Relaxed point defects in BiTa7O19 (P-6c2)

Each is one defect in a periodic cell, named by the atoms that it adds and removes. Nearby atoms may have rearranged, and its site needn't be the most stable one. Unless it was free, the lattice is the bulk crystal's, which may come from another functional.

One interstitial Bi atom (Bi7O114Ta42, charge +3), loosely relaxed in r2SCAN:
163
Lattice="9.3392 5.392 0 0 10.784 0 0 0 20.0554" pbc="T T T"
Bi 3.117 12.577 1
O 1.75 3.74 1.082
O 5.186 4.861 1.132
O 8.763 7.452 1.132
O 4.73 9.25 1.133
O 2.111 10.431 1.077
O 5.477 12.79 1.082
O 2.505 7.532 1.154
O 8.379 10.239 1.156
O 7.791 14.575 1.155
O 3.101 5.411 2.687
O 6.251 10.78 2.694
O 9.325 16.157 2.686
O 1.628 1.784 2.885
O 3.844 3.085 2.887
O 3.866 11.3 2.879
Ta 5.105 5.265 3.111
O 0.797 5.826 3.099
O 6.995 5.834 3.065
O 4.674 7.197 3.065
Ta 8.454 7.18 3.111
O 7.003 8.51 3.066
O 0.788 8.564 3.092
Ta 5.122 9.123 3.109
O 7.758 12.578 3.099
Ta 1.96 3.853 3.219
Ta 2.27 7.213 3.15
Ta 1.91 10.553 3.22
Ta 8.232 10.615 3.15
Ta 5.474 12.552 3.22
Ta 8.186 14.539 3.15
O 0.026 3.572 3.333
O 6.194 3.582 3.337
O 3.122 9.018 3.34
O 2.139 3.993 5.037
O 4.787 5.134 4.983
O 2.472 6.98 5.007
O 8.727 6.969 4.981
O 5.166 9.466 4.981
O 7.924 10.541 5.006
O 1.701 10.637 5.037
O 5.498 12.326 5.038
O 8.286 14.828 5.007
O 0.015 3.593 6.657
O 3.105 8.998 6.659
O 6.218 14.365 6.656
Ta 5.114 5.255 6.884
O 0.78 5.85 6.95
O 6.998 5.851 6.918
Ta 2.242 7.199 6.917
O 4.685 7.193 6.919
Ta 8.471 7.194 6.884
O 6.995 8.514 6.922
Ta 5.103 9.134 6.883
Ta 8.229 10.641 6.916
O 7.795 12.576 6.948
Ta 8.212 14.521 6.917
O 1.577 1.796 6.986
O 3.871 3.113 6.994
Ta 1.987 3.73 6.983
O 0.761 8.517 6.953
Ta 2.011 10.649 6.984
O 3.885 11.249 6.987
Ta 5.346 12.596 6.983
O 3.118 5.394 7.341
O 9.335 5.392 7.344
O 6.227 10.779 7.344
O 1.631 3.842 8.916
O 5.197 4.862 8.873
O 2.535 7.47 8.881
O 8.76 7.462 8.873
O 4.723 9.246 8.873
O 8.316 10.248 8.882
O 2.082 10.277 8.917
O 5.626 12.841 8.917
O 7.828 14.634 8.881
Ta 6.23 3.612 10.04
Ta 3.128 8.975 10.04
Ta 9.324 8.98 10.04
Bi 3.131 5.388 10.067
Bi 9.338 5.407 10.065
Bi 6.218 10.771 10.063
O 0.572 2.052 11.17
O 4.602 3.87 11.168
O 1.03 4.857 11.172
O 7.256 4.883 11.165
O 3.712 7.451 11.167
O 1.505 9.246 11.172
O 7.709 9.235 11.165
O 4.163 10.255 11.168
O 6.804 12.857 11.173
O 0 -0.001 12.698
O 3.112 5.394 12.696
O 6.228 10.786 12.696
O 2.34 3.132 13.113
O 5.462 5.871 13.116
O 1.541 7.188 13.109
O 7.764 7.187 13.118
O 5.457 8.526 13.12
O 2.352 11.26 13.107
O 8.575 11.258 13.106
O 4.65 12.583 13.109
O 8.568 13.918 13.109
Ta 0.875 1.798 13.16
Ta 4.231 3.726 13.159
Ta 1.114 5.245 13.155
Ta 7.34 5.246 13.152
Ta 3.988 7.193 13.153
Ta 1.122 9.116 13.155
Ta 7.347 9.117 13.152
Ta 4.23 10.64 13.158
Ta 7.102 12.586 13.153
O -0.001 3.592 13.38
O 6.224 3.599 13.379
O 3.117 8.99 13.38
O 4.146 4.057 15.049
O 7.67 5.151 15.041
O 3.735 6.961 15.042
O 7.274 9.457 15.041
O 4.558 10.562 15.048
O 6.862 12.358 15.049
O 0.639 1.557 15.05
O 1.433 5.159 15.05
O 1.045 9.442 15.051
O 0.01 3.585 16.749
O 6.217 3.597 16.753
O 3.115 8.999 16.752
Ta 0.882 1.79 16.909
Ta 4.228 3.731 16.908
Ta 1.118 5.245 16.911
Ta 7.34 5.248 16.889
Ta 3.99 7.198 16.889
Ta 1.115 9.114 16.912
Ta 7.354 9.118 16.889
Ta 4.239 10.641 16.906
Ta 7.097 12.581 16.91
O 2.342 3.138 16.976
O 5.456 5.863 16.97
O 1.543 7.191 16.983
O 7.768 7.187 16.97
O 5.452 8.538 16.966
O 8.573 11.245 16.983
O 2.355 11.262 16.978
O 4.664 12.581 16.976
O 8.559 13.919 16.981
O 3.118 5.406 17.428
O 9.329 5.391 17.428
O 6.235 10.776 17.431
O 1.038 4.87 18.939
O 7.205 4.884 18.916
O 3.739 7.496 18.914
O 1.488 9.246 18.937
O 7.737 9.193 18.916
O 6.813 12.843 18.938
O 0.687 2.014 18.972
O 4.513 3.792 18.973
O 4.14 10.37 18.973
Bi 3.121 5.435 19.946
Bi 9.302 5.376 19.947
Bi 6.263 10.759 19.945
Ta 6.243 3.616 20.032
Ta 3.125 8.964 20.031
Ta 9.316 8.987 20.033

One interstitial Bi atom (Bi7O114Ta42, charge +4, atomic moments summing to 0.9 μB), loosely relaxed in r2SCAN:
163
Lattice="9.3392 5.392 0 0 10.784 0 0 0 20.0554" pbc="T T T"
O 1.648 3.773 1.105
O 2.134 10.319 1.103
O 5.561 12.86 1.104
O 5.186 4.843 1.161
O 2.525 7.493 1.151
O 8.778 7.463 1.157
O 4.718 9.261 1.158
O 8.342 10.245 1.151
O 7.813 14.608 1.15
O 3.122 5.398 2.685
O 9.322 5.391 2.669
O 6.234 10.772 2.683
Ta 1.918 3.857 2.996
Ta 1.923 10.503 2.996
Ta 5.495 12.587 2.998
Ta 5.12 5.261 3.131
O 0.797 5.82 3.071
O 7.006 5.84 3.097
Ta 2.279 7.188 3.119
O 4.678 7.19 3.093
Ta 8.465 7.195 3.13
O 6.999 8.519 3.083
O 0.795 8.571 3.075
Ta 5.111 9.124 3.129
Ta 8.21 10.62 3.119
O 7.758 12.581 3.074
Ta 8.198 14.555 3.119
O 1.58 1.78 3.158
O 3.856 3.103 3.151
O 3.886 11.255 3.159
O 0.002 3.6 3.342
O 3.114 8.978 3.343
O 6.227 14.374 3.341
O 2.081 3.862 5.012
O 4.8 5.141 5.013
O 2.458 6.964 5.012
O 8.713 6.974 5.012
O 5.178 9.448 5.011
O 1.833 10.644 5.012
O 7.92 10.562 5.012
O 5.423 12.441 5.012
Bi 3.107 12.571 5.012
O 8.303 14.822 5.012
O 0.004 3.601 6.681
O 3.114 8.978 6.68
O 6.226 14.377 6.684
O 1.579 1.779 6.865
O 3.853 3.098 6.874
Ta 5.123 5.269 6.894
O 7.007 5.846 6.926
Ta 2.279 7.188 6.904
O 4.68 7.194 6.93
Ta 8.467 7.198 6.894
O 7.002 8.526 6.94
O 0.795 8.572 6.95
Ta 5.11 9.13 6.894
Ta 8.21 10.619 6.905
O 3.888 11.252 6.864
O 7.758 12.582 6.947
Ta 8.198 14.555 6.905
Ta 1.92 3.857 7.028
O 0.798 5.821 6.952
Ta 1.923 10.503 7.029
Ta 5.495 12.59 7.025
O 3.125 5.399 7.337
O 6.235 10.775 7.343
O 9.321 5.392 7.353
O 1.648 3.774 8.918
O 5.188 4.848 8.863
O 2.526 7.494 8.872
O 8.779 7.464 8.866
O 4.717 9.263 8.865
O 8.345 10.249 8.873
O 2.135 10.323 8.922
O 5.561 12.862 8.919
O 7.812 14.611 8.873
Ta 6.242 3.633 10.053
Ta 3.141 8.955 10.053
Ta 9.299 8.982 10.054
Bi 3.143 5.382 10.164
Bi 9.337 5.422 10.16
Bi 6.205 10.766 10.16
O 0.558 2.041 11.172
O 4.599 3.889 11.171
O 1.031 4.845 11.158
O 7.256 4.908 11.159
O 3.734 7.439 11.162
O 7.687 9.221 11.159
O 1.515 9.252 11.158
O 4.182 10.248 11.171
O 6.793 12.863 11.16
O 3.111 5.395 12.668
O 0.003 10.781 12.668
O 6.231 10.787 12.668
O 2.339 3.132 13.113
O 5.464 5.87 13.128
O 1.539 7.187 13.095
O 7.764 7.187 13.128
O 5.458 8.523 13.131
O 2.355 11.258 13.109
O 8.575 11.257 13.094
O 4.654 12.584 13.111
O 8.567 13.92 13.097
Ta 0.881 1.799 13.174
Ta 4.232 3.722 13.174
Ta 1.109 5.247 13.165
Ta 7.343 5.25 13.179
Ta 3.995 7.191 13.18
Ta 1.124 9.109 13.163
Ta 7.345 9.114 13.179
Ta 4.228 10.642 13.174
Ta 7.105 12.59 13.164
O 6.226 3.602 13.367
O 3.119 8.986 13.368
O 9.337 8.984 13.367
O 0.623 1.546 15.039
O 4.142 4.075 15.039
O 7.697 5.149 15.039
O 1.432 5.165 15.039
O 3.721 6.938 15.039
O 1.042 9.439 15.038
O 7.264 9.48 15.039
O 4.578 10.554 15.039
O 6.868 12.356 15.039
O 6.226 3.602 16.712
O 3.121 8.986 16.71
O 9.337 8.986 16.711
Ta 0.88 1.801 16.904
Ta 4.232 3.722 16.905
Ta 1.109 5.249 16.914
Ta 7.343 5.249 16.899
O 5.465 5.87 16.95
Ta 3.996 7.19 16.898
O 5.458 8.523 16.948
Ta 1.126 9.112 16.914
Ta 7.344 9.113 16.899
Ta 4.228 10.642 16.904
Ta 7.106 12.59 16.914
O 2.34 3.131 16.967
O 1.54 7.19 16.983
O 7.765 7.187 16.951
O 2.353 11.257 16.968
O 8.577 11.261 16.985
O 4.653 12.584 16.969
O 8.566 13.923 16.981
O 3.111 5.395 17.41
O 0.003 10.782 17.411
O 6.231 10.788 17.409
O 0.558 2.041 18.906
O 4.601 3.891 18.907
O 1.031 4.847 18.921
O 7.256 4.909 18.92
O 3.736 7.439 18.917
O 7.689 9.224 18.917
O 1.518 9.254 18.919
O 4.182 10.249 18.907
O 6.793 12.863 18.919
Bi 3.144 5.382 19.916
Bi 9.337 5.422 19.918
Bi 6.206 10.766 19.917
Ta 6.243 3.633 20.026
Ta 3.141 8.954 20.025
Ta 9.299 8.982 20.025

O in place of one Ta atom (Bi6O115Ta41, charge +1), loosely relaxed in r2SCAN:
162
Lattice="9.3392 5.392 0 0 10.784 0 0 0 20.0554" pbc="T T T"
Ta 6.22 3.609 0.006
Ta 9.302 8.911 0.088
Bi 9.277 5.451 0.188
O 8.699 7.416 1.021
O 1.644 3.841 1.117
O 2.528 7.464 1.134
O 4.729 9.175 1.14
O 2.196 10.321 1.123
O 8.329 10.316 1.123
O 5.265 4.939 1.202
O 5.624 12.92 1.162
O 7.797 14.68 1.196
O 6.191 10.763 2.559
O 3.022 5.33 2.727
O 0.218 10.323 2.697
O 1.723 1.771 2.884
O 0.567 6.387 3.015
O 0.558 7.857 2.98
O 4.029 3.208 3.067
Ta 2.02 3.582 3.084
Ta 4.984 5.174 3.13
Ta 2.481 7.17 3.115
O 4.627 7.163 3.093
O 6.984 8.738 3.109
Ta 5.056 9.204 3.093
Ta 8.108 10.559 3.136
Ta 2.065 10.741 3.128
O 4.014 11.203 3.117
O 7.562 12.543 3.093
Ta 5.45 12.605 3.155
Ta 8.204 14.429 3.182
O 3.019 9.002 3.343
O 6.277 3.724 3.393
O 0.209 3.982 3.362
O 7.117 5.854 3.486
O 7.966 7 3.55
O 8.602 7.044 4.641
O 2.201 3.863 4.997
O 4.77 5.162 5.043
O 2.438 6.926 4.999
O 5.137 9.444 4.996
O 1.696 10.629 4.991
O 7.839 10.651 5.019
O 8.391 14.652 5.042
O 5.542 12.436 5.05
O 9.308 8.933 6.5
O 3.085 8.96 6.625
O 6.222 3.597 6.725
O 6.98 6.017 6.815
Ta 1.946 3.747 6.866
Ta 5.198 5.349 6.897
O 0.825 5.73 6.912
Ta 2.289 7.138 6.905
O 7.012 8.616 6.922
Ta 5.063 9.211 6.878
Ta 1.917 10.562 6.911
Ta 8.187 10.564 6.896
O 3.851 11.159 6.946
Ta 5.232 12.604 6.943
O 1.404 1.756 6.975
O 4.634 7.235 6.958
O 0.823 8.507 6.999
O 7.926 12.513 7.031
Ta 8.23 14.38 6.952
O 3.743 2.971 7.058
Ta 8.515 7.224 7.096
O 3.159 5.341 7.336
O 6.197 10.829 7.34
O 9.264 16.128 7.259
O 1.544 3.798 8.864
O 5.243 4.921 8.879
O 2.545 7.435 8.88
O 8.602 7.462 8.912
O 4.723 9.244 8.885
O 2.079 10.225 8.879
O 8.304 10.221 8.88
O 5.635 12.864 8.896
O 7.859 14.622 8.898
Bi 3.171 5.422 10.016
Ta 3.13 8.983 10.025
Ta 6.233 14.375 10.036
Ta 0.044 3.663 10.105
Bi 6.239 10.765 10.059
Bi 0.017 10.717 10.214
O 0.565 2.078 11.144
O 4.621 3.869 11.145
O 1.024 4.933 11.147
O 3.714 7.426 11.135
O 7.281 4.845 11.178
O 1.494 9.239 11.168
O 7.688 9.28 11.185
O 4.16 10.248 11.175
O 6.83 12.839 11.171
O 3.117 5.39 12.65
O 0.005 0.01 12.667
O 6.233 10.798 12.746
O 2.289 3.191 13.115
Ta 4.235 3.754 13.15
O 5.449 5.798 13.117
O 1.632 7.217 13.139
O 7.816 7.157 13.132
O 5.485 8.418 13.077
O 2.29 11.225 13.121
O 8.68 11.373 13.095
O 4.522 12.61 13.051
O 8.585 13.993 13.136
Ta 0.813 1.834 13.208
Ta 1.162 5.244 13.203
Ta 7.348 5.186 13.21
Ta 3.96 7.172 13.165
Ta 7.289 9.06 13.165
Ta 1.185 9.172 13.222
Ta 4.209 10.713 13.154
Ta 7.198 12.576 13.154
O 9.3 9.034 13.338
O 3.17 9.008 13.36
O 6.222 14.33 13.362
O 4.172 4.058 15.028
O 1.464 5.16 15.046
O 3.753 6.952 15.032
O 7.259 9.444 15.031
O 4.557 10.589 15.022
O 6.891 12.364 15.03
O 0.653 1.596 15.053
O 7.657 5.168 15.068
O 1.053 9.451 15.068
O 0.011 3.563 16.695
O 6.276 3.635 16.732
O 3.088 9.021 16.692
Ta 4.292 3.792 16.909
Ta 3.97 7.231 16.916
O 5.426 8.582 16.943
Ta 7.372 9.151 16.92
Ta 4.264 10.63 16.909
Ta 7.061 12.587 16.911
Ta 0.978 1.803 16.974
O 2.386 3.196 16.957
Ta 1.106 5.209 16.95
Ta 7.36 5.313 16.971
O 5.428 5.85 16.969
O 1.555 7.161 16.958
O 7.671 7.219 17.018
Ta 1.077 9.064 16.972
O 8.552 11.205 16.957
O 2.46 11.364 17.002
O 4.761 12.615 16.963
O 8.585 13.846 17.011
O 0.028 0.016 17.306
O 3.124 5.412 17.406
O 6.238 10.792 17.419
O 0.644 2.087 18.879
O 4.611 3.88 18.939
O 1.056 4.882 18.906
O 7.283 4.899 18.937
O 3.692 7.462 18.891
O 1.51 9.228 18.897
O 7.722 9.268 18.919
O 4.168 10.251 18.906
O 6.836 12.858 18.944
Bi 3.046 5.404 19.887
Ta 3.111 9.018 20.035
Bi 6.288 10.785 19.972

O in place of one Ta atom (Bi6O115Ta41, charge +3, atomic moments summing to 1.7 μB), loosely relaxed in r2SCAN:
162
Lattice="9.3392 5.392 0 0 10.784 0 0 0 20.0554" pbc="T T T"
Ta 6.13 3.582 0.003
Bi 0.008 10.332 0.031
O 8.562 7.172 0.793
O 7.986 11.017 1.005
O 2.238 3.953 1.106
O 5.059 4.908 1.119
O 2.683 7.274 1.135
O 4.856 9.355 1.073
O 2.122 10.031 1.135
O 5.485 12.67 1.078
O 7.698 14.489 1.139
O 0.009 10.727 2.539
O 0.07 3.599 2.764
O 6.206 10.767 2.782
O 1.451 1.711 3.012
Ta 2.095 3.662 3.02
O 3.188 5.417 2.966
O 7.135 5.798 3.048
O 0.677 5.891 2.992
O 4.976 7.245 2.974
O 7.143 8.624 3.049
O 0.736 8.549 3.067
Ta 8.182 10.545 3.134
O 3.88 11.105 3.112
O 7.699 12.575 3.115
O 3.795 2.867 3.188
O 6.127 3.6 3.223
Ta 5.181 5.387 3.177
Ta 2.119 7.114 3.173
Ta 8.616 7.189 3.156
Ta 5.111 9.162 3.172
Ta 1.993 10.514 3.151
Ta 5.37 12.536 3.224
Ta 8.147 14.541 3.174
O 3.139 8.849 3.268
O 1.944 4.001 4.938
O 4.913 5.227 5.025
O 2.402 6.984 5.02
O 8.723 7.08 4.969
O 5.205 9.4 5.025
O 1.669 10.491 4.995
O 8.033 10.515 4.986
O 8.241 14.832 5.012
O 5.603 12.329 5.06
O -0.001 3.602 6.727
O 6.208 3.607 6.706
O 3.104 8.975 6.681
Ta 1.986 3.77 6.822
O 1.527 1.791 6.917
O 3.827 3.076 6.918
Ta 5.152 5.317 6.931
O 7.027 5.897 6.946
Ta 2.196 7.195 6.917
Ta 5.097 9.147 6.929
Ta 1.998 10.648 6.907
Ta 8.2 10.626 6.923
O 7.785 12.57 6.942
Ta 8.195 14.504 6.931
O 0.76 5.838 6.962
O 4.733 7.219 6.997
Ta 8.509 7.215 6.965
O 0.73 8.493 6.959
O 7.022 8.573 6.957
O 3.879 11.227 6.953
Ta 5.324 12.61 6.951
O 3.124 5.397 7.282
O 9.335 16.165 7.322
O 6.212 10.795 7.384
O 1.614 3.869 8.867
O 5.206 4.879 8.879
O 2.504 7.444 8.886
O 8.746 7.465 8.898
O 4.729 9.235 8.905
O 2.065 10.248 8.871
O 8.313 10.285 8.906
O 5.627 12.863 8.904
O 7.846 14.645 8.888
Ta 0.033 3.644 10.048
Ta 6.213 3.612 10.034
Bi 3.064 5.377 10.029
Ta 3.112 8.977 10.01
Bi 6.261 10.763 10.047
Bi 9.337 16.166 10.038
O 4.599 3.862 11.144
O 3.69 7.465 11.149
O 4.13 10.274 11.146
O 0.612 2.074 11.155
O 1.045 4.892 11.173
O 7.27 4.869 11.165
O 1.482 9.247 11.153
O 7.735 9.266 11.188
O 6.831 12.848 11.153
O 3.122 5.417 12.712
O 0.014 10.788 12.697
O 6.221 10.792 12.719
O 4.628 12.618 13.047
Ta 0.845 1.828 13.106
O 2.318 3.194 13.113
Ta 4.254 3.765 13.137
O 5.473 5.839 13.079
Ta 4.025 7.216 13.122
O 7.813 7.189 13.123
O 5.513 8.483 13.089
Ta 1.141 9.098 13.124
Ta 4.193 10.71 13.085
O 2.34 11.326 13.098
O 8.588 11.259 13.136
Ta 7.141 12.582 13.108
O 8.584 13.927 13.089
Ta 7.363 5.244 13.152
O 1.542 7.187 13.163
Ta 7.353 9.146 13.2
O 0.001 3.607 13.328
Ta 1.161 5.222 13.254
O 3.129 9.013 13.318
O 6.245 14.382 13.361
O 4.142 4.003 15.026
O 3.836 7.018 15.007
O 1.048 9.511 15.012
O 4.494 10.542 14.979
O 6.845 12.417 15.01
O 0.631 1.685 15.08
O 1.34 5.095 15.121
O 7.67 5.177 15.066
O 7.385 9.4 15.112
O 6.122 3.66 16.793
O 1.344 7.272 16.83
O 3.122 8.918 16.796
Ta 4.225 10.577 16.821
Ta 6.995 12.65 16.848
Ta 0.769 1.804 16.894
Ta 4.092 3.651 16.876
Ta 7.394 5.228 16.924
Ta 4.144 7.174 16.858
O 5.47 8.644 16.937
Ta 1.131 9.19 16.854
O 4.607 12.553 16.933
Ta 1.087 5.403 17.045
O 5.662 6.065 17
Ta 7.402 9.256 17.03
O 2.27 11.157 16.962
O 8.474 11.25 17.045
O 8.484 14.021 16.986
O 2.309 3.016 17.051
O 3.169 5.437 17.107
O 7.942 7.228 17.074
O 0.043 3.659 17.238
O 6.172 10.861 17.209
O 0.007 0.003 17.545
O 4.44 3.993 18.923
O 3.811 7.277 18.95
O 1.614 9.106 18.901
O 4.189 10.298 18.932
O 6.591 12.772 18.919
O 7.187 4.732 18.951
O 1.404 5.38 18.959
O 7.219 9.437 19.052
O 0.811 1.809 19.308
Bi 3.159 5.414 20.037
Ta 3.184 8.913 20.03
Bi 6.069 10.863 20.009
O 9.33 7.974 20.052

O in place of one Ta atom (Bi6O115Ta41, charge -1, atomic moments summing to 1.7 μB), loosely relaxed in r2SCAN:
162
Lattice="9.3392 5.392 0 0 10.784 0 0 0 20.0554" pbc="T T T"
Ta 6.248 14.357 0.006
O 0.279 3.316 0.542
O 1.461 3.676 1.106
O 2.562 7.522 1.097
O 9.029 7.613 1.087
O 4.791 9.318 1.135
O 2.109 10.303 1.077
O 5.288 4.806 1.165
O 8.051 10.692 1.225
O 5.625 12.779 1.181
O 7.818 14.5 1.176
O 3.043 5.373 2.58
O 9.33 5.467 2.576
O 6.927 8.295 2.92
O 6.147 10.788 2.937
O 0.833 8.645 3.049
O 3.692 11.439 3.012
O 3.823 3.247 3.112
Ta 5.043 5.148 3.107
O 7.032 5.743 3.107
O 0.833 5.856 3.089
O 4.57 7.115 3.054
Ta 2.306 7.254 3.106
Ta 5.195 9.022 3.115
Ta 1.941 10.64 3.126
Ta 8.226 10.843 3.115
Ta 5.209 12.578 3.136
Ta 8.174 14.628 3.113
O 1.421 1.866 3.234
Ta 8.519 7.189 3.237
Ta 1.874 3.839 3.271
O 3.176 9.055 3.289
O 9.221 9.068 3.276
O 7.939 12.685 3.278
O 6.194 14.319 3.368
O 4.766 5.158 5.011
O 2.454 6.999 4.986
O 5.205 9.319 4.996
O 7.89 10.522 5.04
O 1.673 10.557 5.001
O 5.484 12.366 5.021
O 8.31 14.903 5.025
O 2.011 4.098 5.076
O 8.627 7.009 5.054
O 6.194 3.6 6.667
O 3.09 8.971 6.663
O 9.33 8.974 6.726
Ta 5.082 5.265 6.889
Ta 2.226 7.176 6.887
O 0.763 8.55 6.944
Ta 5.067 9.155 6.888
Ta 1.958 10.603 6.896
Ta 8.213 10.654 6.878
O 3.887 11.18 6.939
Ta 5.346 12.575 6.892
O 7.763 12.596 6.927
Ta 8.188 14.539 6.877
O 1.575 1.766 6.964
O 3.842 3.078 6.974
Ta 1.977 3.684 7.004
O 0.736 5.896 6.953
O 6.969 5.859 6.962
O 4.647 7.19 6.95
Ta 8.415 7.215 7.003
O 6.951 8.502 6.999
O 3.086 5.375 7.332
O 9.311 5.399 7.354
O 6.216 10.781 7.351
O 1.617 3.821 8.913
O 5.176 4.86 8.874
O 2.503 7.461 8.869
O 8.714 7.454 8.924
O 4.733 9.21 8.883
O 2.094 10.267 8.88
O 8.303 10.257 8.9
O 5.619 12.851 8.885
O 7.815 14.639 8.874
Ta 6.22 3.592 9.998
Ta 3.111 8.985 9.981
Bi 6.265 10.767 10.029
Bi 3.107 5.38 10.094
Bi 9.325 5.422 10.087
Ta 9.316 9.014 10.127
O 7.266 4.881 11.147
O 3.698 7.44 11.137
O 1.488 9.232 11.14
O 4.138 10.244 11.14
O 6.822 12.836 11.134
O 0.578 2.051 11.162
O 4.599 3.866 11.156
O 1.032 4.886 11.162
O 7.689 9.237 11.17
O 3.128 5.384 12.686
O 6.228 10.787 12.676
O 9.336 16.161 12.675
O 2.321 3.152 13.145
Ta 7.337 5.272 13.144
O 5.492 5.907 13.061
O 1.535 7.16 13.098
Ta 4.016 7.206 13.11
O 7.8 7.202 13.129
O 5.466 8.54 13.106
Ta 1.116 9.068 13.1
Ta 4.214 10.635 13.111
O 8.557 11.194 13.145
O 2.352 11.274 13.102
O 4.643 12.578 13.062
Ta 7.11 12.573 13.13
O 8.586 13.865 13.054
Ta 0.837 1.771 13.242
Ta 4.227 3.702 13.16
O 0.008 3.587 13.309
O 6.236 3.599 13.33
Ta 1.162 5.202 13.266
O 3.11 8.978 13.332
Ta 7.363 9.174 13.254
O 4.182 4.047 15.017
O 7.66 5.155 15.015
O 3.75 6.929 14.976
O 1.036 9.451 14.968
O 4.593 10.532 14.966
O 6.873 12.358 14.999
O 0.611 1.616 15.076
O 1.405 5.134 15.092
O 7.339 9.369 15.102
O 3.141 8.997 16.657
O 6.258 14.342 16.67
Ta 3.957 7.173 16.836
Ta 1.144 9.113 16.819
Ta 4.274 10.644 16.836
O 2.42 11.265 16.775
Ta 4.293 3.779 16.929
Ta 7.386 5.172 16.909
O 5.444 5.777 16.927
O 1.612 7.213 16.858
O 5.438 8.453 16.876
Ta 7.089 12.545 16.885
O 4.688 12.587 16.938
O 8.578 13.922 16.937
Ta 1.009 1.818 17.047
O 2.394 3.182 16.992
O 9.334 8.963 17
O 8.616 11.337 16.986
Ta 1.073 5.259 17.097
O 7.713 7.107 17.123
Ta 7.318 8.992 17.067
O 6.247 10.761 17.204
O 0.031 10.75 17.302
O 3.147 5.41 17.373
O 1.565 9.286 18.847
O 4.193 10.264 18.848
O 1.069 1.64 18.909
O 4.649 3.826 18.895
O 7.261 4.746 18.881
O 3.705 7.483 18.88
O 6.812 12.741 18.914
O 1.152 5.354 18.968
O 7.306 9.231 18.963
Bi 3.065 5.561 19.907
Bi 0.198 10.737 19.885
Ta 3.181 9.052 20.022
Bi 6.322 10.793 20.04

O in place of one Ta atom (Bi6O115Ta41, charge -3), loosely relaxed in r2SCAN:
162
Lattice="9.3392 5.392 0 0 10.784 0 0 0 20.0554" pbc="T T T"
Ta 6.252 14.381 0.012
O 0.245 3.331 0.685
O 2.489 7.47 1.106
O 4.712 9.226 1.141
O 2.094 10.291 1.099
O 1.575 3.711 1.187
O 5.278 4.869 1.166
O 9.21 7.424 1.2
O 8.133 10.848 1.19
O 5.628 12.892 1.209
O 7.816 14.558 1.191
O 0.002 0.065 2.635
O 3.058 5.367 2.609
O 6.907 8.298 2.859
O 6.177 10.773 2.872
Ta 8.276 10.848 3.034
O 3.757 11.397 3.017
O 3.863 3.232 3.136
Ta 5.049 5.158 3.102
O 7.027 5.767 3.113
O 0.835 5.903 3.133
O 4.573 7.125 3.084
Ta 2.307 7.246 3.106
O 0.82 8.629 3.079
Ta 5.165 9.05 3.079
Ta 1.967 10.647 3.132
Ta 5.276 12.582 3.114
Ta 8.181 14.623 3.133
Ta 1.905 3.778 3.218
Ta 8.485 7.204 3.178
O 1.516 1.847 3.285
O 3.161 9.044 3.314
O 9.23 9.059 3.276
O 7.888 12.695 3.278
O 6.203 14.35 3.421
O 4.77 5.183 5.027
O 2.47 7.003 5.01
O 8.652 7.02 5.035
O 5.194 9.339 4.986
O 1.688 10.54 5.017
O 7.895 10.545 5.013
O 5.516 12.357 5.025
O 8.317 14.916 5.044
O 2.006 4.119 5.07
O 6.207 3.611 6.67
O 3.093 8.98 6.692
O 9.333 8.979 6.723
Ta 8.198 10.637 6.836
Ta 5.093 5.273 6.889
O 0.743 5.875 6.946
Ta 2.217 7.183 6.886
Ta 5.076 9.153 6.871
Ta 1.98 10.634 6.901
O 3.888 11.211 6.939
Ta 5.358 12.591 6.882
O 7.759 12.593 6.926
Ta 8.199 14.531 6.89
O 1.576 1.788 6.95
O 3.855 3.105 6.956
Ta 1.981 3.727 6.952
O 6.978 5.877 6.966
O 4.672 7.203 6.961
Ta 8.441 7.209 6.953
O 0.75 8.524 6.959
O 6.976 8.531 6.964
O 6.213 10.785 7.347
O 3.098 5.393 7.353
O 9.325 5.401 7.357
O 1.613 3.844 8.9
O 5.182 4.865 8.882
O 2.501 7.457 8.881
O 8.723 7.459 8.905
O 4.739 9.222 8.881
O 2.095 10.279 8.885
O 8.298 10.264 8.894
O 5.625 12.854 8.883
O 7.823 14.638 8.878
Ta 6.216 3.591 10.011
Ta 3.114 8.983 9.995
Bi 6.269 10.759 10.017
Bi 3.091 5.381 10.07
Bi 9.328 5.426 10.074
Ta 9.313 9.014 10.087
O 0.579 2.051 11.147
O 4.589 3.846 11.148
O 7.257 4.885 11.139
O 3.699 7.444 11.138
O 1.487 9.231 11.132
O 4.14 10.246 11.14
O 6.823 12.835 11.136
O 1.031 4.885 11.155
O 7.692 9.239 11.16
O 3.124 5.38 12.683
O 6.225 10.787 12.681
O 9.329 16.16 12.662
O 2.32 3.14 13.126
O 5.482 5.898 13.059
O 1.538 7.163 13.084
Ta 3.999 7.197 13.13
O 7.791 7.198 13.12
O 5.454 8.537 13.095
Ta 1.114 9.085 13.117
Ta 4.22 10.624 13.125
O 8.559 11.206 13.135
O 2.343 11.254 13.084
O 4.635 12.571 13.073
Ta 7.105 12.572 13.141
O 8.58 13.87 13.055
Ta 0.837 1.772 13.217
Ta 4.222 3.702 13.162
Ta 1.152 5.207 13.245
Ta 7.334 5.268 13.15
O 0.003 3.587 13.307
O 3.106 8.976 13.333
Ta 7.355 9.167 13.256
O 6.228 14.378 13.311
O 0.621 1.583 15.042
O 4.182 4.036 15.013
O 7.637 5.145 15.005
O 3.758 6.935 14.988
O 1.024 9.422 14.973
O 4.582 10.524 14.976
O 6.866 12.363 15.005
O 1.409 5.138 15.069
O 7.301 9.392 15.085
O 3.112 8.966 16.633
O 6.242 14.361 16.665
O 2.425 11.259 16.777
O 0.013 3.558 16.892
Ta 4.276 3.768 16.938
Ta 7.383 5.19 16.924
O 5.45 5.807 16.94
O 1.534 7.191 16.862
Ta 3.979 7.171 16.872
O 5.43 8.481 16.915
Ta 1.119 9.089 16.856
Ta 4.253 10.609 16.861
Ta 7.05 12.554 16.912
O 8.552 13.901 16.945
Ta 0.987 1.799 17.023
O 2.405 3.146 16.973
O 8.554 11.267 16.994
O 4.709 12.578 16.954
Ta 1.062 5.252 17.072
O 7.726 7.121 17.05
Ta 7.351 9.029 17.102
O 0.024 10.744 17.236
O 3.13 5.399 17.313
O 6.216 10.766 17.285
O 4.089 10.204 18.824
O 1.018 1.65 18.872
O 4.629 3.843 18.905
O 7.255 4.825 18.887
O 1.139 5.28 18.935
O 3.663 7.436 18.885
O 1.507 9.246 18.852
O 6.832 12.829 18.914
O 7.4 9.182 18.952
Bi 2.974 5.453 19.99
Ta 3.143 9.01 20.006
Bi 0.187 10.832 19.967
Bi 6.391 10.764 20.016
